Relaxed structures from a DFT study of Co at the Σ5 (310)[001] symmetric tilt grain boundary in bcc Nb

They can include metastable forms and reference structures, such as a clean host or a free molecule. Learned potentials proposed many of the starting structures, and made any amorphous part.

A periodic cell (1 Co and 140 Nb atoms), relaxed in r2SCAN with the first 20 atoms held:
141
Lattice="8.2586 5.2232 0 -8.2586 5.2232 0 0 0 29.6708" pbc="T T T"
Nb -6.446 6.041 0.517
Nb -3.142 6.041 0.517
Nb 0.161 6.041 0.517
Nb 3.465 6.041 0.517
Nb 6.768 6.041 0.517
Nb -2.847 2.872 1.769
Nb 0.456 2.872 1.769
Nb 3.76 2.871 1.769
Nb -1.195 8.095 1.769
Nb 2.108 8.095 1.769
Nb -0.37 0.26 27.902
Nb -5.325 5.483 27.902
Nb -2.021 5.483 27.902
Nb 1.282 5.483 27.902
Nb 4.586 5.483 27.902
Nb -3.968 3.43 29.154
Nb -0.665 3.43 29.154
Nb 2.639 3.43 29.154
Nb -2.316 8.653 29.154
Nb 0.987 8.653 29.154
Nb -7.824 4.965 2.685
Nb -4.518 4.963 2.684
Nb -1.212 4.962 2.682
Nb 2.089 4.964 2.681
Nb 5.39 4.964 2.683
Nb -1.21 1.798 3.761
Nb 2.094 1.796 3.758
Nb -2.854 7.018 3.756
Nb 0.45 7.022 3.76
Nb 3.749 7.021 3.762
Nb -6.104 3.922 4.793
Nb -2.802 3.92 4.793
Nb 0.498 3.923 4.786
Nb 3.804 3.921 4.781
Nb -1.149 9.147 4.789
Nb 0.524 0.799 5.834
Nb -4.422 6.017 5.826
Nb -1.113 6.021 5.833
Nb 2.187 6.028 5.835
Nb 5.481 6.026 5.839
Nb -4.376 2.905 6.91
Nb -1.081 2.903 6.896
Nb 2.225 2.892 6.869
Nb -2.721 8.117 6.869
Nb 0.587 8.126 6.892
Nb -5.994 4.98 7.91
Nb -2.682 4.983 7.915
Nb 0.624 4.988 7.908
Nb 3.922 4.993 7.901
Nb 7.22 4.991 7.913
Nb 0.654 1.866 8.945
Nb -4.297 7.064 8.913
Nb -0.986 7.085 8.943
Nb -2.646 1.885 8.984
Nb 2.31 7.101 8.976
Nb -0.964 3.98 10.037
Nb 2.342 3.956 9.96
Nb 5.652 3.952 9.972
Nb 0.696 9.198 10.027
Nb -4.264 3.953 10.058
Nb -0.936 0.902 11.031
Nb -5.895 6.074 11.011
Nb -2.569 6.074 11.02
Nb 0.73 6.111 11.031
Nb 4.037 6.111 11.032
Nb 4.058 2.861 12.001
Nb 0.807 2.921 12.093
Nb -0.951 8.138 12.089
Nb -2.526 2.932 12.246
Nb 2.362 8.146 12.223
Nb 2.461 5.036 12.917
Nb 5.695 5.051 12.935
Nb -7.595 4.999 13.019
Nb -4.209 4.992 13.001
Nb -0.782 4.987 13.043
Nb 2.538 1.755 14.246
Nb -2.543 6.966 14.234
Nb -0.677 1.899 14.336
Nb 0.642 7.117 14.312
Nb 4.1 6.806 14.425
Co 4.144 4.019 14.666
Nb 1.756 4.418 15.31
Nb 6.612 4.394 15.261
Nb -4.063 4.428 15.532
Nb -7.066 4.53 15.527
Nb -1.066 4.547 15.609
Nb -2.439 2.243 16.542
Nb -4.066 7.633 16.501
Nb 2.542 7.472 16.554
Nb 0.824 2.299 16.651
Nb -0.707 7.537 16.656
Nb 4.2 5.352 17.266
Nb -5.671 5.457 17.62
Nb -2.443 5.462 17.64
Nb 7.531 5.476 17.622
Nb 0.884 5.478 17.66
Nb -4.026 3.303 18.587
Nb 2.579 3.396 18.572
Nb -2.365 8.627 18.568
Nb -0.751 3.382 18.657
Nb 0.962 8.616 18.653
Nb -3.994 6.502 19.607
Nb 0.968 1.275 19.68
Nb -0.687 6.506 19.689
Nb 2.619 6.489 19.66
Nb 5.908 6.492 19.659
Nb 4.3 4.421 20.635
Nb -5.607 4.368 20.709
Nb -2.309 4.367 20.714
Nb 1.018 4.399 20.738
Nb -0.668 9.632 20.728
Nb 2.712 2.32 21.729
Nb -2.271 7.545 21.73
Nb 4.342 7.532 21.75
Nb -0.593 2.321 21.779
Nb 1.03 7.542 21.781
Nb -7.18 5.47 22.791
Nb -3.879 5.46 22.77
Nb -0.568 5.467 22.799
Nb 2.739 5.466 22.769
Nb 6.034 5.473 22.768
Nb -2.184 3.382 23.834
Nb 1.123 3.383 23.836
Nb 4.421 3.372 23.813
Nb -0.535 8.606 23.835
Nb 2.763 8.605 23.831
Nb -0.489 1.291 24.889
Nb -5.445 6.512 24.87
Nb -2.138 6.513 24.873
Nb 1.167 6.514 24.89
Nb 4.467 6.51 24.876
Nb -3.785 4.397 25.913
Nb -0.477 4.4 25.92
Nb 2.832 4.395 25.906
Nb 6.128 4.395 25.909
Nb 1.171 9.622 25.919
Nb -2.091 2.354 26.988
Nb 1.216 2.355 26.987
Nb -3.741 7.574 26.98
Nb -0.441 7.576 26.99
Nb 2.865 7.575 26.988

A periodic cell (1 Co and 139 Nb atoms, net moment 0.7 μB), relaxed in r2SCAN with the first 20 atoms held:
140
Lattice="8.2586 5.2232 0 -8.2586 5.2232 0 0 0 29.6708" pbc="T T T"
Nb -6.446 6.041 0.517
Nb -3.142 6.041 0.517
Nb 0.161 6.041 0.517
Nb 3.465 6.041 0.517
Nb 6.768 6.041 0.517
Nb -2.847 2.872 1.769
Nb 0.456 2.872 1.769
Nb 3.76 2.871 1.769
Nb -1.195 8.095 1.769
Nb 2.108 8.095 1.769
Nb -0.37 0.26 27.902
Nb -5.325 5.483 27.902
Nb -2.021 5.483 27.902
Nb 1.282 5.483 27.902
Nb 4.586 5.483 27.902
Nb -3.968 3.43 29.154
Nb -0.665 3.43 29.154
Nb 2.639 3.43 29.154
Nb -2.316 8.653 29.154
Nb 0.987 8.653 29.154
Nb -7.822 4.957 2.703
Nb -4.519 4.957 2.698
Nb -1.217 4.956 2.698
Nb 2.086 4.957 2.703
Nb 5.389 4.959 2.7
Nb -1.213 1.782 3.781
Nb 2.091 1.782 3.778
Nb -2.865 7.005 3.784
Nb 0.437 7.005 3.78
Nb 3.741 7.006 3.781
Nb -6.115 3.892 4.821
Nb -2.814 3.892 4.824
Nb 0.486 3.89 4.821
Nb 3.79 3.89 4.817
Nb -1.162 9.113 4.819
Nb 0.517 0.748 5.87
Nb -4.44 5.972 5.87
Nb -1.137 5.97 5.873
Nb 2.167 5.972 5.87
Nb 5.471 5.975 5.87
Nb -4.398 2.84 6.938
Nb -1.09 2.839 6.94
Nb 2.214 2.834 6.941
Nb -2.746 8.054 6.928
Nb 0.555 8.054 6.94
Nb -6.004 4.907 7.966
Nb -2.709 4.909 7.976
Nb 0.585 4.905 7.966
Nb 3.891 4.906 7.962
Nb 7.208 4.904 7.967
Nb -2.672 1.759 9.012
Nb 0.646 1.762 9.014
Nb -4.321 7.003 9.039
Nb -1.029 6.999 9.038
Nb 2.265 6.985 9.009
Nb -4.305 3.828 10.085
Nb -0.981 3.818 10.091
Nb 2.333 3.836 10.089
Nb 5.609 3.835 10.055
Nb 0.637 9.052 10.08
Nb -0.981 0.716 11.091
Nb 4.017 5.948 11.089
Nb -5.926 5.959 11.092
Nb -2.609 5.99 11.106
Nb 0.712 5.955 11.091
Nb -2.589 2.717 12.2
Nb 0.75 2.718 12.232
Nb 2.346 7.936 12.217
Nb 4.119 2.791 12.32
Nb -1.009 7.988 12.292
Co 5.698 4.924 12.839
Nb -4.26 4.804 13.008
Nb -0.902 4.797 13.016
Nb 2.445 4.802 13.049
Nb 0.669 10.014 13.026
Nb -0.876 1.435 14.313
Nb 4.161 6.639 14.295
Nb -2.494 6.581 14.385
Nb -5.812 6.719 14.361
Nb 0.819 6.706 14.356
Nb 5.856 4.365 15.198
Nb -4.044 4.365 15.492
Nb -0.741 4.372 15.504
Nb 2.541 4.416 15.522
Nb 0.919 9.646 15.491
Nb -2.393 2.285 16.457
Nb 0.896 2.322 16.502
Nb 2.576 7.55 16.483
Nb -4.035 7.567 16.467
Nb -0.754 7.573 16.458
Nb -5.659 5.522 17.525
Nb -2.358 5.506 17.52
Nb 0.939 5.528 17.529
Nb 4.268 5.505 17.467
Nb 7.53 5.504 17.476
Nb -3.979 3.399 18.527
Nb -0.665 3.4 18.537
Nb 2.641 3.425 18.535
Nb -2.324 8.645 18.493
Nb 0.981 8.651 18.527
Nb 1.024 1.307 19.624
Nb -3.932 6.53 19.599
Nb -0.637 6.533 19.6
Nb 2.661 6.533 19.618
Nb 5.97 6.519 19.589
Nb 4.357 4.432 20.639
Nb -0.606 9.656 20.64
Nb -5.56 4.43 20.662
Nb -2.254 4.417 20.653
Nb 1.056 4.428 20.668
Nb -0.561 2.353 21.704
Nb 2.749 2.356 21.704
Nb -2.216 7.575 21.693
Nb 1.079 7.581 21.703
Nb 4.383 7.575 21.7
Nb -7.142 5.494 22.741
Nb -3.838 5.487 22.736
Nb -0.536 5.488 22.738
Nb 2.767 5.492 22.742
Nb 6.071 5.49 22.729
Nb -2.162 3.393 23.793
Nb 1.145 3.396 23.801
Nb 4.447 3.395 23.792
Nb -0.511 8.618 23.794
Nb 2.79 8.619 23.799
Nb -0.472 1.303 24.853
Nb -5.425 6.526 24.855
Nb -2.123 6.525 24.85
Nb 1.177 6.527 24.856
Nb 4.482 6.525 24.852
Nb -3.774 4.41 25.892
Nb -0.47 4.411 25.893
Nb 2.835 4.411 25.891
Nb 6.137 4.41 25.889
Nb 1.181 9.635 25.892
Nb -2.086 2.359 26.966
Nb 1.218 2.359 26.97
Nb -3.737 7.582 26.967
Nb -0.435 7.581 26.967
Nb 2.869 7.582 26.969

A periodic cell (1 Co and 139 Nb atoms, net moment 0.6 μB), relaxed in r2SCAN with the first 20 atoms held:
140
Lattice="8.2586 5.2232 0 -8.2586 5.2232 0 0 0 29.6708" pbc="T T T"
Nb -6.446 6.041 0.517
Nb -3.142 6.041 0.517
Nb 0.161 6.041 0.517
Nb 3.465 6.041 0.517
Nb 6.768 6.041 0.517
Nb -2.847 2.872 1.769
Nb 0.456 2.872 1.769
Nb 3.76 2.871 1.769
Nb -1.195 8.095 1.769
Nb 2.108 8.095 1.769
Nb -0.37 0.26 27.902
Nb -5.325 5.483 27.902
Nb -2.021 5.483 27.902
Nb 1.282 5.483 27.902
Nb 4.586 5.483 27.902
Nb -3.968 3.43 29.154
Nb -0.665 3.43 29.154
Nb 2.639 3.43 29.154
Nb -2.316 8.653 29.154
Nb 0.987 8.653 29.154
Nb -7.867 4.985 2.702
Nb -4.564 4.985 2.7
Nb -1.26 4.986 2.701
Nb 2.043 4.985 2.704
Nb 5.347 4.985 2.701
Nb -1.295 1.831 3.776
Nb 2.009 1.831 3.783
Nb -2.948 7.055 3.777
Nb 0.357 7.055 3.783
Nb 3.661 7.055 3.777
Nb -6.251 3.966 4.813
Nb -2.948 3.966 4.815
Nb 0.354 3.965 4.81
Nb 3.658 3.966 4.812
Nb -1.297 9.19 4.812
Nb 0.316 0.853 5.872
Nb -4.638 6.076 5.867
Nb -1.328 6.074 5.865
Nb 1.973 6.075 5.872
Nb 5.274 6.077 5.87
Nb -4.657 2.961 6.921
Nb -1.353 2.959 6.92
Nb 1.949 2.962 6.925
Nb -3.006 8.189 6.918
Nb 0.299 8.186 6.924
Nb -3.029 5.06 7.948
Nb -6.329 5.068 7.969
Nb 0.269 5.067 7.969
Nb 3.572 5.074 7.968
Nb 6.879 5.072 7.963
Nb -3.064 1.944 9.012
Nb 0.233 1.942 9.012
Nb -4.721 7.17 9.005
Nb -1.401 7.166 8.998
Nb 1.899 7.168 9.011
Nb 1.842 4.064 10.049
Nb 5.163 4.06 10.035
Nb 0.224 9.282 10.042
Nb -4.74 4.065 10.065
Nb -1.444 4.066 10.067
Nb -1.457 0.944 11.129
Nb -6.404 6.166 11.133
Nb -3.118 6.162 11.067
Nb 0.163 6.17 11.14
Nb 3.474 6.159 11.137
Nb -3.156 3.114 12.142
Nb 0.161 3.085 12.137
Nb 3.472 3.069 12.124
Nb -1.524 8.296 12.123
Nb 1.781 8.303 12.137
Nb 1.747 5.115 13.224
Nb 5.079 5.114 13.185
Nb 0.136 10.325 13.205
Nb -4.773 5.168 13.254
Nb -1.617 5.187 13.278
Co -3.206 7.321 13.841
Nb -1.502 1.978 14.103
Nb 1.823 1.96 14.126
Nb 3.41 7.209 14.106
Nb 0.054 7.192 14.151
Nb -3.286 4.022 15.346
Nb 3.335 4.042 15.298
Nb 0.02 4.095 15.345
Nb -1.67 9.253 15.274
Nb 1.656 9.317 15.338
Nb -3.381 7.112 16.234
Nb -1.751 1.975 16.585
Nb 1.561 2.004 16.585
Nb -0.075 7.232 16.617
Nb 3.211 7.197 16.588
Nb 4.863 5.099 17.424
Nb 1.571 5.142 17.488
Nb -5.039 5.164 17.453
Nb -1.748 5.155 17.467
Nb -0.106 10.37 17.467
Nb 3.207 3.151 18.511
Nb -1.792 8.377 18.503
Nb -3.428 3.163 18.559
Nb -0.12 3.176 18.568
Nb 1.537 8.405 18.569
Nb -3.459 6.301 19.52
Nb 1.497 1.081 19.568
Nb -0.166 6.304 19.574
Nb 3.143 6.27 19.559
Nb 6.451 6.267 19.552
Nb -5.138 4.234 20.636
Nb -1.852 4.229 20.636
Nb 4.766 4.213 20.613
Nb 1.453 4.227 20.659
Nb -0.182 9.451 20.651
Nb -0.223 2.158 21.706
Nb 3.08 2.165 21.679
Nb -1.882 7.389 21.676
Nb 1.422 7.383 21.705
Nb 4.728 7.37 21.691
Nb -6.863 5.344 22.73
Nb -3.566 5.341 22.722
Nb -0.272 5.344 22.73
Nb 3.035 5.339 22.724
Nb 6.35 5.34 22.72
Nb -1.957 3.275 23.788
Nb 1.349 3.279 23.798
Nb 4.652 3.279 23.78
Nb -0.304 8.504 23.795
Nb 2.998 8.498 23.791
Nb -0.33 1.219 24.85
Nb -5.285 6.44 24.846
Nb -1.987 6.441 24.841
Nb 1.315 6.442 24.85
Nb 4.622 6.44 24.841
Nb -3.687 4.35 25.887
Nb -0.387 4.352 25.892
Nb 2.919 4.352 25.889
Nb 6.223 4.352 25.888
Nb 1.27 9.575 25.893
Nb -2.039 2.327 26.97
Nb 1.266 2.328 26.97
Nb -3.69 7.55 26.967
Nb -0.389 7.551 26.969
Nb 2.915 7.551 26.972

A periodic cell (1 Co and 140 Nb atoms, net moment 0.6 μB), relaxed in r2SCAN with the first 20 atoms held:
141
Lattice="8.2586 5.2232 0 -8.2586 5.2232 0 0 0 29.6708" pbc="T T T"
Nb -6.446 6.041 0.517
Nb -3.142 6.041 0.517
Nb 0.161 6.041 0.517
Nb 3.465 6.041 0.517
Nb 6.768 6.041 0.517
Nb -2.847 2.872 1.769
Nb 0.456 2.872 1.769
Nb 3.76 2.871 1.769
Nb -1.195 8.095 1.769
Nb 2.108 8.095 1.769
Nb -0.37 0.26 27.902
Nb -5.325 5.483 27.902
Nb -2.021 5.483 27.902
Nb 1.282 5.483 27.902
Nb 4.586 5.483 27.902
Nb -3.968 3.43 29.154
Nb -0.665 3.43 29.154
Nb 2.639 3.43 29.154
Nb -2.316 8.653 29.154
Nb 0.987 8.653 29.154
Nb -7.852 4.968 2.684
Nb -4.545 4.968 2.683
Nb -1.24 4.967 2.685
Nb 2.058 4.966 2.676
Nb 5.36 4.968 2.676
Nb -1.27 1.796 3.756
Nb 2.039 1.795 3.755
Nb -2.909 7.017 3.757
Nb 0.392 7.019 3.76
Nb 3.688 7.025 3.753
Nb -6.201 3.926 4.791
Nb -2.898 3.924 4.792
Nb 0.407 3.915 4.789
Nb 3.712 3.921 4.771
Nb -1.242 9.143 4.784
Nb 0.388 0.794 5.833
Nb -4.552 6.019 5.842
Nb -1.245 6.015 5.835
Nb 2.049 6.024 5.829
Nb 5.341 6.027 5.825
Nb -4.566 2.906 6.89
Nb -1.272 2.887 6.891
Nb 2.051 2.876 6.856
Nb -2.888 8.111 6.868
Nb 0.404 8.118 6.897
Nb -6.211 4.973 7.929
Nb -2.905 4.978 7.92
Nb 0.395 4.972 7.906
Nb 3.696 4.985 7.865
Nb 7.001 4.975 7.903
Nb 0.372 1.816 8.942
Nb -4.558 7.055 8.924
Nb -2.926 1.851 8.964
Nb -1.25 7.071 8.974
Nb 2.049 7.09 8.977
Nb 1.996 3.967 9.911
Nb 5.374 3.96 9.927
Nb -1.285 3.945 10.022
Nb 0.395 9.163 10.043
Nb -4.569 3.961 10.063
Nb 0.417 6.086 11.035
Nb 3.71 6.066 10.996
Nb -1.247 0.801 11.053
Nb -6.242 6.006 11.082
Nb -2.899 6.049 11.056
Nb 3.621 2.867 11.84
Nb 0.363 2.853 12.046
Nb -2.962 2.9 12.125
Nb -1.26 8.072 12.154
Nb 2.064 8.149 12.167
Nb -1.155 4.84 13
Nb 2.112 4.889 13.009
Nb 5.293 4.967 12.972
Nb -4.542 5.138 13.218
Nb 0.29 10.13 13.155
Co 4.263 2.924 14.135
Nb -1.202 1.835 14.24
Nb 1.913 1.907 14.18
Nb 0.906 6.917 14.342
Nb 3.96 7.051 14.294
Nb -2.094 6.652 14.471
Nb -6.518 4.377 15.337
Nb -3.21 4.205 15.383
Nb -0.083 4.339 15.441
Nb 6.395 4.406 15.385
Nb 2.972 4.563 15.55
Nb -3.639 7.553 16.573
Nb -0.316 7.62 16.595
Nb -1.949 2.287 16.713
Nb 1.352 2.345 16.71
Nb 2.971 7.601 16.689
Nb -0.277 0.258 17.513
Nb -5.21 5.487 17.556
Nb -1.94 5.479 17.561
Nb 1.301 5.534 17.618
Nb 4.636 5.48 17.589
Nb 3.022 3.454 18.644
Nb -1.946 8.675 18.596
Nb 1.343 8.71 18.627
Nb -3.613 3.462 18.686
Nb -0.303 3.463 18.681
Nb -3.623 6.571 19.648
Nb -1.986 1.338 19.68
Nb 1.318 1.347 19.671
Nb -0.329 6.576 19.671
Nb 2.972 6.577 19.693
Nb -5.294 4.487 20.726
Nb -1.99 4.471 20.729
Nb 1.317 4.467 20.743
Nb 4.62 4.46 20.718
Nb -0.343 9.693 20.702
Nb -3.663 2.372 21.783
Nb -0.355 2.369 21.779
Nb 2.953 2.377 21.762
Nb -2.006 7.598 21.75
Nb 1.298 7.603 21.77
Nb -6.973 5.516 22.781
Nb -3.673 5.513 22.786
Nb -0.373 5.514 22.796
Nb 2.932 5.509 22.799
Nb 6.242 5.505 22.786
Nb -5.34 3.413 23.841
Nb -2.038 3.407 23.846
Nb 1.266 3.412 23.846
Nb 4.574 3.412 23.835
Nb -0.381 8.635 23.834
Nb -0.384 1.308 24.886
Nb -5.341 6.537 24.886
Nb -2.041 6.536 24.884
Nb 1.263 6.535 24.888
Nb 4.57 6.531 24.887
Nb -3.721 4.41 25.916
Nb -0.419 4.411 25.917
Nb 2.886 4.41 25.917
Nb 6.192 4.408 25.913
Nb 1.237 9.633 25.913
Nb -2.058 2.353 26.991
Nb 1.246 2.354 26.991
Nb -3.71 7.578 26.989
Nb -0.407 7.579 26.988
Nb 2.896 7.578 26.99

A periodic cell (1 Co and 139 Nb atoms, net moment 0.8 μB), relaxed in r2SCAN with the first 20 atoms held:
140
Lattice="8.2586 5.2232 0 -8.2586 5.2232 0 0 0 29.6708" pbc="T T T"
Nb -6.446 6.041 0.517
Nb -3.142 6.041 0.517
Nb 0.161 6.041 0.517
Nb 3.465 6.041 0.517
Nb 6.768 6.041 0.517
Nb -2.847 2.872 1.769
Nb 0.456 2.872 1.769
Nb 3.76 2.871 1.769
Nb -1.195 8.095 1.769
Nb 2.108 8.095 1.769
Nb -0.37 0.26 27.902
Nb -5.325 5.483 27.902
Nb -2.021 5.483 27.902
Nb 1.282 5.483 27.902
Nb 4.586 5.483 27.902
Nb -3.968 3.43 29.154
Nb -0.665 3.43 29.154
Nb 2.639 3.43 29.154
Nb -2.316 8.653 29.154
Nb 0.987 8.653 29.154
Nb -4.545 4.959 2.693
Nb -1.242 4.959 2.693
Nb 2.063 4.961 2.696
Nb 5.365 4.961 2.701
Nb 0.41 10.185 2.697
Nb -1.26 1.781 3.774
Nb 2.044 1.782 3.771
Nb -2.914 7.006 3.775
Nb 0.387 7.006 3.769
Nb 3.693 7.003 3.772
Nb -2.892 3.891 4.796
Nb 0.406 3.895 4.812
Nb 3.711 3.896 4.812
Nb -1.24 9.12 4.812
Nb 2.066 9.117 4.809
Nb 0.403 0.764 5.861
Nb -4.55 5.989 5.866
Nb -1.25 5.989 5.869
Nb 2.054 5.988 5.862
Nb 5.359 5.984 5.869
Nb -1.242 2.852 6.932
Nb 2.061 2.851 6.911
Nb -2.895 8.07 6.92
Nb 0.409 8.071 6.908
Nb 3.712 8.072 6.928
Nb -6.189 4.929 7.931
Nb -2.888 4.931 7.933
Nb 0.41 4.928 7.939
Nb 3.714 4.918 7.96
Nb 7.022 4.918 7.956
Nb 0.442 1.795 8.991
Nb -4.498 7.008 9.012
Nb -1.259 7.004 9.012
Nb 2.056 7.006 8.991
Nb 5.379 7.026 8.998
Nb -4.502 3.923 10.029
Nb -1.26 3.926 10.044
Nb 2.066 3.892 10.048
Nb 0.421 9.115 10.04
Nb 5.37 3.889 10.052
Nb -6.148 6.025 11.044
Co -2.86 6.015 10.996
Nb -1.211 0.791 11.092
Nb 0.443 6.016 11.057
Nb 3.759 6.001 11.102
Nb -2.861 2.822 12.14
Nb 0.479 2.847 12.143
Nb 3.794 2.818 12.116
Nb -1.273 8.052 12.108
Nb 2.049 8.088 12.112
Nb -4.483 4.951 12.944
Nb -1.298 4.965 12.93
Nb 5.324 4.941 13.146
Nb -7.822 4.979 13.075
Nb 1.996 4.953 13.097
Nb 3.828 7.082 14.249
Nb 2.517 1.722 14.286
Nb -0.961 1.813 14.27
Nb -2.502 6.978 14.336
Nb 0.584 7.077 14.281
Nb 6.639 4.329 15.337
Nb -6.635 4.363 15.322
Nb -3.502 4.444 15.321
Nb 3.193 4.389 15.344
Nb -0.288 4.487 15.348
Nb 1.215 2.363 16.484
Nb -2.091 2.343 16.559
Nb 2.897 7.545 16.638
Nb -3.702 7.585 16.576
Nb -0.381 7.547 16.65
Nb -0.356 0.274 17.504
Nb -5.349 5.496 17.504
Nb -2.053 5.483 17.524
Nb 1.279 5.454 17.506
Nb 4.606 5.467 17.5
Nb -0.354 3.425 18.54
Nb -3.657 3.424 18.589
Nb 2.934 3.428 18.556
Nb -2.02 8.663 18.608
Nb 1.295 8.653 18.627
Nb -2.035 1.316 19.613
Nb 1.261 1.317 19.598
Nb -3.695 6.534 19.613
Nb -0.389 6.527 19.64
Nb 2.921 6.526 19.634
Nb -5.338 4.437 20.673
Nb -2.036 4.432 20.671
Nb 1.264 4.432 20.666
Nb 4.57 4.441 20.675
Nb -0.383 9.667 20.678
Nb -3.691 2.344 21.731
Nb -0.389 2.349 21.715
Nb 2.906 2.348 21.716
Nb -2.049 7.567 21.735
Nb 1.261 7.563 21.741
Nb -7.009 5.489 22.753
Nb -3.71 5.486 22.753
Nb -0.403 5.484 22.757
Nb 2.908 5.484 22.755
Nb 6.212 5.49 22.754
Nb -5.363 3.393 23.815
Nb -2.059 3.396 23.81
Nb 1.244 3.394 23.807
Nb 4.547 3.393 23.811
Nb -0.408 8.616 23.814
Nb -0.404 1.301 24.863
Nb -5.362 6.523 24.86
Nb -2.057 6.522 24.863
Nb 1.25 6.521 24.864
Nb 4.553 6.522 24.864
Nb -3.733 4.406 25.899
Nb -0.429 4.405 25.898
Nb 2.876 4.403 25.898
Nb 6.18 4.404 25.899
Nb 1.223 9.628 25.9
Nb -2.063 2.353 26.976
Nb 1.24 2.353 26.974
Nb -3.716 7.576 26.974
Nb -0.411 7.575 26.976
Nb 2.892 7.575 26.977

A periodic cell (1 Co and 139 Nb atoms, net moment 1.1 μB), relaxed in r2SCAN with the first 20 atoms held:
140
Lattice="8.2586 5.2232 0 -8.2586 5.2232 0 0 0 29.6708" pbc="T T T"
Nb -6.446 6.041 0.517
Nb -3.142 6.041 0.517
Nb 0.161 6.041 0.517
Nb 3.465 6.041 0.517
Nb 6.768 6.041 0.517
Nb -2.847 2.872 1.769
Nb 0.456 2.872 1.769
Nb 3.76 2.871 1.769
Nb -1.195 8.095 1.769
Nb 2.108 8.095 1.769
Nb -0.37 0.26 27.902
Nb -5.325 5.483 27.902
Nb -2.021 5.483 27.902
Nb 1.282 5.483 27.902
Nb 4.586 5.483 27.902
Nb -3.968 3.43 29.154
Nb -0.665 3.43 29.154
Nb 2.639 3.43 29.154
Nb -2.316 8.653 29.154
Nb 0.987 8.653 29.154
Nb -4.544 4.96 2.694
Nb -1.241 4.961 2.698
Nb 2.062 4.961 2.697
Nb 5.366 4.96 2.696
Nb 0.412 10.183 2.695
Nb -1.261 1.782 3.775
Nb 2.041 1.784 3.774
Nb -2.914 7.003 3.768
Nb 0.393 7.003 3.772
Nb 3.696 7.005 3.775
Nb -2.891 3.891 4.809
Nb 0.41 3.893 4.813
Nb 3.718 3.888 4.812
Nb -1.238 9.115 4.809
Nb 2.063 9.115 4.809
Nb 0.407 0.756 5.861
Nb -4.544 5.976 5.862
Nb -1.244 5.976 5.851
Nb 2.055 5.972 5.865
Nb 5.358 5.977 5.86
Nb -1.239 2.844 6.928
Nb 2.058 2.839 6.926
Nb -2.895 8.061 6.927
Nb 0.416 8.065 6.927
Nb 3.719 8.062 6.918
Nb -6.187 4.911 7.936
Nb 3.71 4.913 7.947
Nb 7.016 4.907 7.935
Nb -2.879 4.915 7.963
Nb 0.416 4.923 7.973
Nb 0.43 1.771 9.005
Nb -4.527 6.989 9.001
Nb -1.231 6.993 8.995
Nb 2.065 6.999 9.004
Nb 5.367 6.994 9
Nb -4.558 3.857 10.048
Nb 0.384 9.072 10.048
Nb -1.23 3.889 10.063
Nb 2.09 3.872 10.064
Nb 5.399 3.854 10.066
Nb -1.201 0.79 11.036
Nb -6.154 5.973 11.056
Nb -2.841 6.004 11.098
Nb 0.426 6.028 11.132
Nb 3.724 5.993 11.087
Co -1.239 8.019 12.038
Nb 3.718 2.839 12.142
Nb -2.845 2.821 12.155
Nb 0.442 2.855 12.16
Nb 2.088 8.027 12.16
Nb 5.47 4.816 13.006
Nb 0.355 10.057 12.992
Nb -4.598 4.902 13.056
Nb -1.309 4.943 13.113
Nb 2.047 4.967 13.132
Nb -2.684 7.117 14.22
Nb 0.424 7.145 14.182
Nb -0.822 1.697 14.317
Nb 2.401 1.762 14.328
Nb 4.137 6.885 14.28
Nb 3.341 4.325 15.339
Nb -0.034 4.426 15.321
Nb -6.959 4.508 15.413
Nb -3.488 4.457 15.354
Nb 6.386 4.486 15.426
Nb -2.075 2.401 16.528
Nb 2.865 7.599 16.468
Nb 1.252 2.384 16.592
Nb -0.404 7.575 16.61
Nb -3.69 7.546 16.657
Nb -0.406 0.306 17.544
Nb -5.345 5.492 17.515
Nb -2 5.497 17.494
Nb 1.315 5.508 17.499
Nb 4.562 5.538 17.538
Nb -3.656 3.456 18.538
Nb -0.356 3.468 18.575
Nb 2.938 3.452 18.625
Nb -2.007 8.682 18.626
Nb 1.322 8.669 18.554
Nb -2.032 1.345 19.613
Nb 1.27 1.332 19.632
Nb -3.677 6.55 19.647
Nb -0.371 6.559 19.624
Nb 2.928 6.562 19.601
Nb -5.327 4.454 20.664
Nb -2.024 4.458 20.67
Nb 1.278 4.462 20.68
Nb 4.58 4.458 20.69
Nb -0.373 9.676 20.683
Nb -3.685 2.369 21.711
Nb -0.387 2.365 21.729
Nb 2.917 2.357 21.744
Nb -2.027 7.583 21.74
Nb 1.278 7.589 21.715
Nb -7.002 5.497 22.758
Nb -3.69 5.498 22.755
Nb -0.383 5.502 22.752
Nb 2.914 5.503 22.755
Nb 6.212 5.503 22.76
Nb -5.352 3.405 23.805
Nb -2.049 3.406 23.811
Nb 1.252 3.401 23.814
Nb 4.556 3.402 23.82
Nb -0.399 8.628 23.813
Nb -0.4 1.307 24.864
Nb -5.351 6.527 24.866
Nb -2.045 6.529 24.866
Nb 1.256 6.531 24.862
Nb 4.556 6.531 24.862
Nb -3.727 4.409 25.897
Nb -0.422 4.41 25.898
Nb 2.88 4.41 25.901
Nb 6.182 4.41 25.902
Nb 1.228 9.633 25.898
Nb -2.062 2.356 26.974
Nb 1.241 2.355 26.976
Nb -3.713 7.578 26.978
Nb -0.408 7.578 26.976
Nb 2.894 7.579 26.974
